Relaxed structures: P6/mmm LaCu2(0001) on Fm-3m NbN(100)

3 cells of LaCu2(0001) on 5 of NbN(100), with [11-20] along [001]; the film is strained by +2.8% and −1.1% in the plane and −1.2% along its normal. The learned potential PET-MAD placed the film on the substrate, for up to three pairs of terminations. DFT then relaxed up to 6 Å on each side of the interface, with the rest of the substrate held and the rest of the film rigid, and the same atoms of each slab alone.

The interface (18 Cu, 9 La, 30 N and 30 Nb atoms), relaxed in r2SCAN+rVV10:
87
Lattice="3.1143 3.1143 0 -9.3429 6.2286 0 0 0 35.84" pbc="T T F"
N -3.106 3.116 6.856
N 0.008 3.116 6.856
N -9.335 6.23 6.856
N -6.221 6.23 6.856
N -3.106 6.23 6.856
Nb -1.551 1.558 7.131
Nb -4.666 4.672 7.131
Nb -1.551 4.672 7.131
Nb -7.78 7.786 7.131
Nb -4.666 7.786 7.131
Nb 0.001 0.001 9.053
Nb -3.114 3.116 9.053
Nb 0.001 3.116 9.053
Nb -6.228 6.23 9.053
Nb -3.113 6.23 9.053
N -1.556 1.559 9.241
N 1.558 1.559 9.241
N -4.67 4.673 9.241
N -1.556 4.673 9.241
N -4.67 7.788 9.241
N 0 0 11.407
Nb -1.557 1.557 11.407
Nb 1.557 1.557 11.407
N -3.114 3.114 11.407
N 0 3.114 11.407
Nb -4.671 4.671 11.407
Nb -1.557 4.671 11.407
N -6.229 6.229 11.407
N -3.114 6.229 11.407
Nb -4.671 7.786 11.407
N -1.582 1.383 13.538
N 1.388 1.538 13.54
Nb -3.164 6.226 13.542
Nb -0.21 3.119 13.578
Nb -2.956 3.18 13.609
N -1.497 4.871 13.556
Nb -6.149 6.384 13.602
N -4.493 7.891 13.571
Nb -6.233 9.14 13.579
N -4.662 4.677 13.693
Nb -1.619 1.697 15.674
Nb -1.61 4.601 15.7
Nb -7.633 7.74 15.675
Nb -4.759 7.74 15.716
N -0.009 0.1 15.773
N 0.077 3.098 15.785
N -3.074 6.282 15.78
N -3.213 3.118 15.89
N -6.231 6.123 15.884
Nb -4.621 4.718 16.054
N -1.612 1.586 17.83
N -7.759 7.739 17.829
Nb -0.05 3.113 17.935
N -1.552 4.676 17.869
N -4.67 7.794 17.879
Nb -6.238 9.297 17.921
Nb -3.256 6.09 17.959
Nb -3.155 3.181 18.171
Nb -6.163 6.191 18.161
N -4.793 4.55 18.32
Cu -1.266 1.262 19.825
Cu 1.263 1.845 19.825
Cu -1.655 4.719 19.878
Cu -4.629 7.698 19.881
Cu -2.816 2.771 20.835
Cu -6.565 6.532 20.842
La -4.786 4.558 21.082
La -0.274 3.367 22.017
La -5.985 9.079 22.016
Cu -3.023 2.956 23.431
Cu -2.304 5.336 23.367
Cu -6.395 6.329 23.431
Cu -4.024 7.044 23.359
Cu -1.284 1.25 24.031
Cu 1.24 1.837 24.031
La -0.546 3.615 25.586
La -4.698 4.653 25.586
La -5.736 8.805 25.586
Cu -1.22 1.19 27.519
Cu 1.188 1.895 27.518
Cu -2.964 2.933 27.518
Cu -2.258 5.342 27.519
Cu -6.41 6.38 27.519
Cu -4.002 7.085 27.518
La -0.535 3.617 29.131
La -4.688 4.655 29.131
La -5.726 8.807 29.131

The slab of Fm-3m NbN(100) alone (30 N and 30 Nb atoms), relaxed in r2SCAN+rVV10:
60
Lattice="3.1143 3.1143 0 -9.3429 6.2286 0 0 0 25.6" pbc="T T F"
N -3.106 3.116 7.151
N 0.008 3.116 7.151
N -9.335 6.23 7.151
N -6.221 6.23 7.151
N -3.106 6.23 7.151
Nb -1.551 1.558 7.426
Nb -4.666 4.672 7.426
Nb -1.551 4.672 7.426
Nb -7.78 7.786 7.426
Nb -4.666 7.786 7.426
Nb 0.001 0.001 9.349
Nb -3.114 3.116 9.349
Nb 0.001 3.116 9.349
Nb -6.228 6.23 9.349
Nb -3.113 6.23 9.349
N -1.556 1.559 9.537
N 1.558 1.559 9.537
N -4.67 4.673 9.537
N -1.556 4.673 9.537
N -4.67 7.788 9.537
N 0 0 11.702
Nb -1.557 1.557 11.702
Nb 1.557 1.557 11.702
N -3.114 3.114 11.702
N 0 3.114 11.702
Nb -4.671 4.671 11.702
Nb -1.557 4.671 11.702
N -6.229 6.229 11.702
N -3.114 6.229 11.702
Nb -4.671 7.786 11.702
Nb -0.245 0.258 13.778
Nb -3.292 3.36 13.818
Nb -0.274 3.383 13.789
Nb -6.449 6.484 13.805
Nb -3.402 6.516 13.774
N 1.321 1.808 13.94
N -4.885 4.891 13.923
N -1.797 4.97 13.931
N -1.784 1.78 13.964
N -4.92 8.063 13.956
N -0.099 0.181 16.03
N -0.2 3.319 16.039
N -6.408 6.338 16.05
N -3.237 6.511 16.012
N -3.299 3.151 16.05
Nb -4.694 4.843 16.125
Nb -1.858 4.828 16.138
Nb -1.667 1.67 16.173
Nb 1.424 1.766 16.163
Nb -4.885 7.916 16.171
Nb -0.223 0.205 18.134
Nb -3.256 3.29 18.123
Nb -0.186 3.297 18.126
Nb -6.397 6.441 18.125
Nb -3.359 6.451 18.114
N -4.861 4.842 18.423
N -1.74 4.881 18.422
N -1.751 1.744 18.504
N 1.366 1.736 18.475
N -4.87 8.012 18.481

The strained slab of P6/mmm LaCu2(0001) alone (18 Cu and 9 La atoms), relaxed in r2SCAN+rVV10:
27
Lattice="3.1143 3.1143 0 -9.3429 6.2286 0 0 0 22.4" pbc="T T F"
Cu -1.171 1.129 6.636
Cu 1.235 1.856 6.636
Cu -2.917 2.895 6.634
Cu -2.21 5.282 6.634
Cu -6.361 6.32 6.636
Cu -3.955 7.048 6.634
La -0.488 3.569 8.36
La -4.639 4.607 8.36
La -5.678 8.759 8.361
Cu -1.174 1.139 10.307
Cu 1.231 1.843 10.307
Cu -2.921 2.882 10.307
Cu -2.211 5.292 10.307
Cu -6.363 6.33 10.307
Cu -3.958 7.034 10.307
La -0.492 3.566 12.177
La -4.645 4.604 12.177
La -5.683 8.757 12.177
Cu -1.166 1.141 14.11
Cu 1.242 1.846 14.109
Cu -2.911 2.884 14.109
Cu -2.204 5.293 14.11
Cu -6.357 6.332 14.11
Cu -3.949 7.036 14.109
La -0.482 3.568 15.722
La -4.634 4.606 15.722
La -5.672 8.758 15.722

The interface (18 Cu, 9 La, 30 N and 30 Nb atoms), relaxed in r2SCAN+rVV10:
87
Lattice="3.1143 3.1143 0 -9.3429 6.2286 0 0 0 36" pbc="T T F"
N -3.106 3.116 6.537
N 0.008 3.116 6.537
N -9.335 6.23 6.537
N -6.221 6.23 6.537
N -3.106 6.23 6.537
Nb -1.551 1.558 6.812
Nb -4.666 4.672 6.812
Nb -1.551 4.672 6.812
Nb -7.78 7.786 6.812
Nb -4.666 7.786 6.812
Nb 0.001 0.001 8.735
Nb -3.114 3.116 8.735
Nb 0.001 3.116 8.735
Nb -6.228 6.23 8.735
Nb -3.113 6.23 8.735
N -1.556 1.559 8.922
N 1.558 1.559 8.922
N -4.67 4.673 8.922
N -1.556 4.673 8.922
N -4.67 7.788 8.922
N 0 0 11.088
Nb -1.557 1.557 11.088
Nb 1.557 1.557 11.088
N -3.114 3.114 11.088
N 0 3.114 11.088
Nb -4.671 4.671 11.088
Nb -1.557 4.671 11.088
N -6.229 6.229 11.088
N -3.114 6.229 11.088
Nb -4.671 7.786 11.088
Nb -2.848 2.82 13.155
Nb 0.24 2.804 13.166
Nb -5.961 5.932 13.158
Nb -2.851 5.946 13.169
Nb -5.979 9.052 13.17
N -1.322 1.273 13.372
N -4.417 4.394 13.374
N -1.305 4.396 13.358
N -7.536 7.502 13.362
N -4.429 7.512 13.353
N -2.89 2.927 15.442
N 0.183 2.868 15.45
N -6.025 6.005 15.435
N -2.964 6.008 15.419
N -6.046 9.185 15.43
Nb -1.429 1.337 15.607
Nb -4.476 4.441 15.599
Nb -1.324 4.481 15.584
Nb -7.564 7.563 15.611
Nb -4.533 7.637 15.573
Nb -2.786 6.122 17.528
Nb 0.168 2.766 17.575
Nb -2.977 2.985 17.571
Nb -5.911 5.949 17.559
Nb -6.202 9.08 17.576
N -1.487 1.317 17.906
N -1.318 4.461 17.895
N -7.615 7.417 17.882
N -4.456 7.612 17.86
N -4.359 4.544 17.973
La 0.729 4.407 20.331
La -7.64 6.524 20.303
La -3.733 5.154 20.444
Cu -0.012 1.962 22.118
Cu 2.382 2.675 22.113
Cu -4.289 2.866 22.215
Cu -1.859 3.606 22.212
Cu -6.063 4.619 22.185
Cu -5.322 7.049 22.174
La 0.596 4.306 24.077
La -3.607 5.327 24.105
La -7.744 6.388 24.064
Cu -0.115 1.871 25.96
Cu 2.288 2.582 25.959
Cu -4.268 2.909 25.96
Cu -1.864 3.62 25.959
Cu -6.017 4.658 25.959
Cu -5.306 7.062 25.96
La 0.575 4.306 27.861
La -3.578 5.344 27.861
La -7.73 6.382 27.861
Cu -0.107 1.878 29.573
Cu 2.295 2.589 29.576
Cu -4.26 2.917 29.573
Cu -1.858 3.627 29.576
Cu -6.01 4.665 29.576
Cu -5.298 7.069 29.573

The strained slab of P6/mmm LaCu2(0001) alone (18 Cu and 9 La atoms), relaxed in r2SCAN+rVV10:
27
Lattice="3.1143 3.1143 0 -9.3429 6.2286 0 0 0 22.4" pbc="T T F"
La 0.52 4.381 6.623
La -3.632 5.419 6.623
La -7.785 6.457 6.623
Cu -0.158 1.947 8.277
Cu 2.239 2.664 8.278
Cu -4.311 2.985 8.277
Cu -1.913 3.703 8.278
Cu -6.066 4.741 8.278
Cu -5.349 7.137 8.277
La 0.52 4.382 10.212
La -3.633 5.42 10.212
La -7.785 6.458 10.212
Cu -0.159 1.955 12.095
Cu 2.244 2.665 12.094
Cu -4.311 2.993 12.095
Cu -1.908 3.703 12.094
Cu -6.06 4.741 12.094
Cu -5.349 7.145 12.095
La 0.531 4.389 13.996
La -3.621 5.427 13.996
La -7.774 6.465 13.996
Cu -0.151 1.962 15.707
Cu 2.251 2.672 15.711
Cu -4.303 3 15.707
Cu -1.901 3.71 15.711
Cu -6.054 4.748 15.711
Cu -5.341 7.152 15.707
